Relaxed structures: P63/mmc InSe(0001) on R-3m SrZrN2(10-14)

7 cells of InSe(0001) on 4 of SrZrN2(10-14), with [1-100] along [1-210]; the film is strained by +0.4% and −3.3% in the plane and +1.0% along its normal. The learned potential PET-MAD placed the film on the substrate, for up to three pairs of terminations. DFT then relaxed up to 6 Å on each side of the interface, with the rest of the substrate held and the rest of the film rigid, and the same atoms of each slab alone.

The interface (42 In, 80 N, 42 Se, 40 Sr and 40 Zr atoms), relaxed in r2SCAN+rVV10:
244
Lattice="-6.7395 0 0 -3.3697 -14.1523 0 0 0 61.44" pbc="T T F"
Sr -8.425 -7.417 6.79
Sr -5.055 -7.417 6.79
Sr -5.055 -0.341 6.79
Sr -1.685 -0.341 6.79
N -6.747 -12.402 7.012
N -3.377 -12.402 7.012
N -6.747 -5.326 7.012
N -3.377 -5.326 7.012
Zr -8.423 -10.961 7.221
Zr -5.053 -10.961 7.221
N -6.745 -9.385 7.23
N -3.376 -9.385 7.23
Zr -5.053 -3.885 7.221
Zr -1.683 -3.885 7.221
N -6.745 -2.309 7.23
N -3.376 -2.309 7.23
N -8.426 -10.841 9.301
N -5.057 -10.841 9.301
N -5.057 -3.765 9.301
N -1.687 -3.765 9.301
Zr -6.74 -9.233 9.422
Zr -3.371 -9.233 9.422
Zr -6.741 -2.157 9.422
Zr -3.371 -2.157 9.422
Sr -6.738 -12.877 9.461
Sr -3.368 -12.877 9.461
Sr -6.738 -5.801 9.461
Sr -3.368 -5.801 9.461
N -8.426 -7.775 9.586
N -5.056 -7.775 9.586
N -5.056 -0.699 9.586
N -1.687 -0.699 9.586
N -6.74 -9.219 11.716
N -3.37 -9.219 11.716
N -6.74 -2.143 11.716
N -3.37 -2.143 11.716
Sr -8.424 -11.233 11.877
Sr -5.055 -11.233 11.877
Zr -8.424 -7.695 11.877
Zr -5.055 -7.695 11.877
Sr -5.055 -4.157 11.877
Sr -1.685 -4.157 11.877
Zr -5.055 -0.619 11.877
Zr -1.685 -0.619 11.877
N -6.74 -13.247 12.039
N -3.37 -13.247 12.039
N -6.74 -6.171 12.039
N -3.37 -6.171 12.039
N -8.424 -7.614 14.154
N -5.055 -7.614 14.154
N -5.055 -0.538 14.154
N -1.685 -0.538 14.154
Zr -6.74 -13.166 14.315
Zr -3.37 -13.166 14.315
Sr -6.739 -9.628 14.315
Sr -3.37 -9.628 14.315
Zr -6.74 -6.09 14.315
Zr -3.37 -6.09 14.315
Sr -6.74 -2.552 14.315
Sr -3.37 -2.552 14.315
N -8.424 -11.642 14.476
N -5.055 -11.642 14.476
N -5.055 -4.566 14.476
N -1.685 -4.566 14.476
N -6.74 -13.086 16.591
N -3.37 -13.086 16.591
N -6.74 -6.009 16.591
N -3.37 -6.009 16.591
Zr -8.424 -11.562 16.752
Zr -5.055 -11.562 16.752
Sr -8.424 -8.024 16.752
Sr -5.055 -8.024 16.752
Zr -5.055 -4.486 16.752
Zr -1.685 -4.486 16.752
Sr -5.055 -0.947 16.752
Sr -1.685 -0.947 16.752
N -6.74 -10.038 16.914
N -3.37 -10.038 16.914
N -6.74 -2.961 16.914
N -3.37 -2.961 16.914
N -8.424 -11.481 19.029
N -5.055 -11.481 19.029
N -5.055 -4.405 19.029
N -1.685 -4.405 19.029
Sr -6.74 -13.495 19.19
Sr -3.37 -13.495 19.19
Zr -6.739 -9.957 19.19
Zr -3.37 -9.957 19.19
Sr -6.74 -6.419 19.19
Sr -3.37 -6.419 19.19
Zr -6.74 -2.881 19.19
Zr -3.37 -2.881 19.19
N -8.424 -8.433 19.351
N -5.055 -8.433 19.351
N -5.055 -1.357 19.351
N -1.685 -1.357 19.351
N -6.74 -9.876 21.466
N -3.37 -9.876 21.466
N -6.74 -2.8 21.466
N -3.37 -2.8 21.466
Sr -8.424 -11.89 21.627
Sr -5.055 -11.89 21.627
Zr -8.424 -8.352 21.627
Zr -5.055 -8.352 21.627
Sr -5.055 -4.814 21.627
Sr -1.685 -4.814 21.627
Zr -5.055 -1.276 21.627
Zr -1.685 -1.276 21.627
N -6.74 -13.904 21.789
N -3.37 -13.904 21.789
N -6.74 -6.828 21.789
N -3.37 -6.828 21.789
N -8.424 -8.271 23.904
N -5.055 -8.271 23.904
N -5.055 -1.195 23.904
N -1.685 -1.195 23.904
Zr -6.74 -13.824 24.065
Zr -3.37 -13.824 24.065
Sr -6.739 -10.286 24.065
Sr -3.37 -10.286 24.065
Zr -6.74 -6.747 24.065
Zr -3.37 -6.747 24.065
Sr -6.74 -3.209 24.065
Sr -3.37 -3.209 24.065
N -8.424 -12.3 24.226
N -5.055 -12.3 24.226
N -5.055 -5.223 24.226
N -1.685 -5.223 24.226
N -6.741 -13.739 26.346
N -3.37 -6.663 26.348
N -3.371 -13.74 26.351
N -6.741 -6.662 26.351
Zr -8.422 -12.287 26.526
Zr -5.05 -12.287 26.527
Sr -8.428 -8.635 26.503
Sr -5.06 -8.634 26.503
Zr -5.057 -5.21 26.526
Zr -1.682 -5.211 26.526
Sr -5.053 -1.558 26.504
Sr -1.689 -1.558 26.503
N -6.746 -10.682 26.659
N -3.376 -10.683 26.654
N -6.74 -3.607 26.658
N -3.371 -3.604 26.657
N -8.415 -12.149 28.704
N -5.048 -12.148 28.703
Zr -6.751 -10.579 28.734
Zr -3.381 -10.573 28.746
N -5.046 -5.073 28.703
N -1.686 -5.071 28.705
Zr -6.742 -3.498 28.746
Zr -3.373 -3.502 28.734
N -8.418 -9.145 28.943
N -5.046 -9.146 28.944
N -5.054 -2.069 28.945
N -1.676 -2.067 28.943
Sr -6.739 -14.093 29.235
Sr -3.369 -14.094 29.158
Sr -6.742 -7.011 29.215
Sr -3.372 -7.024 29.171
Se -3.292 -10.407 32.063
Se -6.673 -4.354 32.08
Se -3.308 -2.312 32.06
Se -6.682 -12.438 32.17
Se -6.673 -8.393 32.189
Se -3.307 -6.343 32.288
Se -6.676 -0.301 32.304
In -8.962 -12.362 33.495
In -5.518 -10.422 33.453
In -2.221 -8.435 33.484
In -5.645 -6.349 33.51
In -2.17 -4.25 33.464
In -5.531 -2.395 33.457
In -2.278 -0.334 33.508
In -8.977 -12.425 36.272
In -5.605 -10.41 36.254
In -2.242 -8.396 36.267
In -5.612 -6.357 36.282
In -2.233 -4.339 36.257
In -5.608 -2.329 36.252
In -2.244 -0.304 36.282
Se -6.695 -12.431 37.559
Se -3.325 -10.409 37.559
Se -6.695 -8.387 37.559
Se -3.325 -6.366 37.559
Se -6.695 -4.344 37.559
Se -3.325 -2.322 37.559
Se -6.695 -0.3 37.559
Se -8.982 -12.43 40.711
Se -5.612 -10.408 40.711
Se -2.243 -8.387 40.711
Se -5.612 -6.365 40.711
Se -2.243 -4.343 40.711
Se -5.612 -2.321 40.711
Se -2.243 -0.3 40.711
In -6.701 -12.43 42.008
In -3.331 -10.409 42.008
In -6.701 -8.387 42.008
In -3.331 -6.365 42.008
In -6.701 -4.343 42.008
In -3.331 -2.322 42.008
In -6.701 -0.3 42.008
In -6.704 -12.425 44.798
In -3.335 -10.404 44.798
In -6.704 -8.382 44.798
In -3.335 -6.36 44.798
In -6.704 -4.338 44.798
In -3.335 -2.317 44.798
In -6.704 -0.295 44.798
Se -8.984 -12.426 46.097
Se -5.614 -10.404 46.097
Se -2.245 -8.382 46.097
Se -5.614 -6.36 46.097
Se -2.244 -4.338 46.097
Se -5.614 -2.317 46.097
Se -2.244 -0.295 46.097
Se -6.69 -12.432 49.25
Se -3.32 -10.41 49.25
Se -6.69 -8.388 49.25
Se -3.32 -6.366 49.25
Se -6.69 -4.345 49.25
Se -3.32 -2.323 49.25
Se -6.69 -0.301 49.25
In -8.971 -12.431 50.548
In -5.601 -10.409 50.548
In -2.231 -8.387 50.548
In -5.601 -6.366 50.548
In -2.231 -4.344 50.548
In -5.601 -2.322 50.548
In -2.231 -0.3 50.548
In -8.968 -12.435 53.339
In -5.598 -10.413 53.339
In -2.229 -8.392 53.339
In -5.598 -6.37 53.339
In -2.229 -4.348 53.339
In -5.598 -2.326 53.339
In -2.229 -0.304 53.339
Se -6.687 -12.436 54.638
Se -3.317 -10.414 54.638
Se -6.687 -8.393 54.638
Se -3.317 -6.371 54.638
Se -6.687 -4.349 54.638
Se -3.317 -2.327 54.638
Se -6.687 -0.306 54.638

The strained slab of P63/mmc InSe(0001) alone (42 In and 42 Se atoms), relaxed in r2SCAN+rVV10:
84
Lattice="-6.7395 0 0 -3.3697 -14.1523 0 0 0 35.84" pbc="T T F"
Se -6.693 -12.424 6.688
Se -3.325 -10.401 6.688
Se -6.694 -8.38 6.688
Se -3.323 -6.359 6.688
Se -6.692 -4.337 6.687
Se -3.323 -2.316 6.687
Se -6.693 -0.293 6.688
In -8.974 -12.424 7.987
In -5.604 -10.402 7.987
In -2.234 -8.382 7.988
In -5.603 -6.359 7.987
In -2.233 -4.337 7.987
In -5.604 -2.316 7.987
In -2.234 -0.294 7.988
In -8.976 -12.421 10.776
In -5.606 -10.4 10.776
In -2.236 -8.378 10.777
In -5.606 -6.356 10.776
In -2.236 -4.335 10.777
In -5.606 -2.314 10.776
In -2.236 -0.291 10.777
Se -6.694 -12.422 12.074
Se -3.324 -10.4 12.074
Se -6.694 -8.378 12.074
Se -3.324 -6.356 12.074
Se -6.694 -4.334 12.074
Se -3.324 -2.313 12.074
Se -6.694 -0.291 12.074
Se -8.981 -12.421 15.226
Se -5.612 -10.399 15.226
Se -2.242 -8.377 15.226
Se -5.612 -6.356 15.226
Se -2.242 -4.334 15.226
Se -5.612 -2.312 15.226
Se -2.242 -0.29 15.226
In -6.7 -12.421 16.523
In -3.331 -10.399 16.523
In -6.7 -8.378 16.523
In -3.331 -6.356 16.523
In -6.7 -4.334 16.523
In -3.331 -2.312 16.523
In -6.7 -0.291 16.523
In -6.704 -12.416 19.313
In -3.334 -10.394 19.313
In -6.704 -8.373 19.313
In -3.334 -6.351 19.313
In -6.704 -4.329 19.313
In -3.334 -2.307 19.313
In -6.704 -0.286 19.313
Se -8.983 -12.416 20.613
Se -5.614 -10.395 20.613
Se -2.244 -8.373 20.613
Se -5.614 -6.351 20.613
Se -2.244 -4.329 20.613
Se -5.614 -2.308 20.613
Se -2.244 -0.286 20.613
Se -6.689 -12.422 23.765
Se -3.319 -10.401 23.765
Se -6.689 -8.379 23.765
Se -3.319 -6.357 23.765
Se -6.689 -4.335 23.765
Se -3.319 -2.314 23.765
Se -6.689 -0.292 23.765
In -8.97 -12.422 25.064
In -5.601 -10.4 25.064
In -2.231 -8.378 25.064
In -5.601 -6.356 25.064
In -2.231 -4.335 25.064
In -5.601 -2.313 25.064
In -2.231 -0.291 25.064
In -8.967 -12.426 27.854
In -5.598 -10.404 27.854
In -2.228 -8.382 27.854
In -5.598 -6.361 27.854
In -2.228 -4.339 27.854
In -5.598 -2.317 27.854
In -2.228 -0.295 27.854
Se -6.687 -12.427 29.153
Se -3.317 -10.405 29.153
Se -6.687 -8.383 29.153
Se -3.317 -6.362 29.153
Se -6.687 -4.34 29.153
Se -3.317 -2.318 29.153
Se -6.687 -0.296 29.153
